Relaxed surfaces of PrAcO2Te (P4/nmm)

Miller indices refer to the conventional cell with roughly a = 4.2 Å, c = 13.4 Å. A slab's termination, or an adsorbate's site, needn't be the most stable one. Unless it was free, the lattice is the bulk crystal's, which may come from another functional.

A (001) slab (4 Ac, 8 O, 4 Pr and 4 Te atoms), relaxed in r2SCAN with the first 6 atoms held:
20
Lattice="5.9053 0 0 0 5.9053 0 0 0 29.1702" pbc="T T F"
Pr 4.429 0 12.249
Pr 1.476 2.953 12.249
Te 1.476 0 14.307
Te 4.429 2.953 14.307
Ac 4.429 0 16.489
Ac 1.476 2.953 16.489
Te 4.429 0 8.175
Pr 1.476 0 9.96
Pr 4.429 2.953 9.96
O 0.03 1.506 11.103
O 2.923 1.506 11.103
O 0.03 4.399 11.103
O 2.923 4.399 11.103
O 2.975 1.454 17.788
O 5.883 1.454 17.788
O 2.975 4.452 17.788
O 5.883 4.452 17.788
Ac 1.476 0 19.089
Ac 4.429 2.953 19.089
Te 1.476 2.953 20.944

A (103) slab (8 Ac, 16 O, 8 Pr and 8 Te atoms), relaxed in r2SCAN:
40
Lattice="4.1757 0 0 0 18.3218 0 0 0 26.4651" pbc="T T F"
O 1.044 8.443 7.875
O 3.132 17.475 8.077
Ac 1.044 6.058 8.546
Te 3.132 3.074 8.633
Ac 3.132 9.381 8.63
Te 1.044 12.508 8.749
Pr 1.044 0.002 8.784
Pr 3.132 15.251 8.842
O 3.132 7.028 9.339
O 1.044 16.124 9.556
O 1.044 5.64 10.899
O 3.132 14.791 11.104
Ac 1.044 3.224 11.563
Te 3.132 0.182 11.664
Te 1.044 9.556 11.65
Pr 3.132 12.486 11.664
Ac 3.132 6.548 11.804
Pr 1.044 15.591 11.885
O 3.132 4.207 12.472
O 1.044 13.331 12.507
O 1.044 2.695 13.993
O 3.132 11.893 13.958
Pr 3.132 9.632 14.58
Ac 1.044 0.353 14.661
Te 1.044 6.72 14.801
Pr 1.044 12.738 14.801
Te 3.132 15.668 14.815
Ac 3.132 3.678 14.903
O 1.044 10.433 15.361
O 3.132 1.262 15.566
O 3.132 9.099 16.909
O 1.044 18.195 17.126
Pr 1.044 9.973 17.623
Pr 3.132 6.9 17.681
Te 3.132 12.716 17.716
Te 1.044 3.827 17.832
Ac 1.044 15.843 17.836
Ac 3.132 0.844 17.919
O 1.044 7.749 18.389
O 3.132 16.781 18.59

A (001) slab (2 Ac, 4 O, 2 Pr and 2 Te atoms), relaxed in r2SCAN with the first 4 atoms held:
10
Lattice="4.1757 0 0 0 4.1757 0 0 0 27.1123" pbc="T T F"
Te 1.044 1.044 12.249
Ac 3.132 3.132 14.431
O 3.132 1.044 15.731
O 1.044 3.132 15.731
Pr 1.044 1.044 8.05
O 3.132 1.044 9.081
O 1.044 3.132 9.081
Pr 3.132 3.132 10.324
Ac 1.044 1.044 17.117
Te 3.132 3.132 19.163

A (102) slab (6 Ac, 12 O, 6 Pr and 6 Te atoms), relaxed in r2SCAN:
30
Lattice="4.1757 0 0 0 15.7641 0 0 0 26.0314" pbc="T T F"
Ac 1.044 3.533 7.92
O 3.132 4.577 8.301
Te 3.132 0.852 8.583
O 3.132 12.856 8.776
Pr 1.044 13.819 9.329
Pr 3.132 10.827 9.938
O 1.044 3.911 10.211
Te 1.044 8.113 10.318
O 1.044 11.819 10.476
Ac 3.132 5.096 10.731
Ac 1.044 1.731 11.504
O 3.132 2.937 12.075
O 3.132 10.83 12.225
Te 3.132 14.598 12.19
Pr 1.044 11.806 12.873
Pr 3.132 8.662 13.158
Te 1.044 5.87 13.841
O 1.044 9.638 13.806
O 1.044 1.766 13.957
Ac 3.132 2.972 14.527
Ac 1.044 15.371 15.301
O 3.132 8.648 15.556
Te 3.132 12.355 15.714
O 3.132 0.793 15.821
Pr 1.044 9.641 16.093
Pr 3.132 6.648 16.702
O 1.044 7.611 17.255
Te 1.044 3.852 17.449
O 1.044 0.126 17.73
Ac 3.132 1.17 18.111
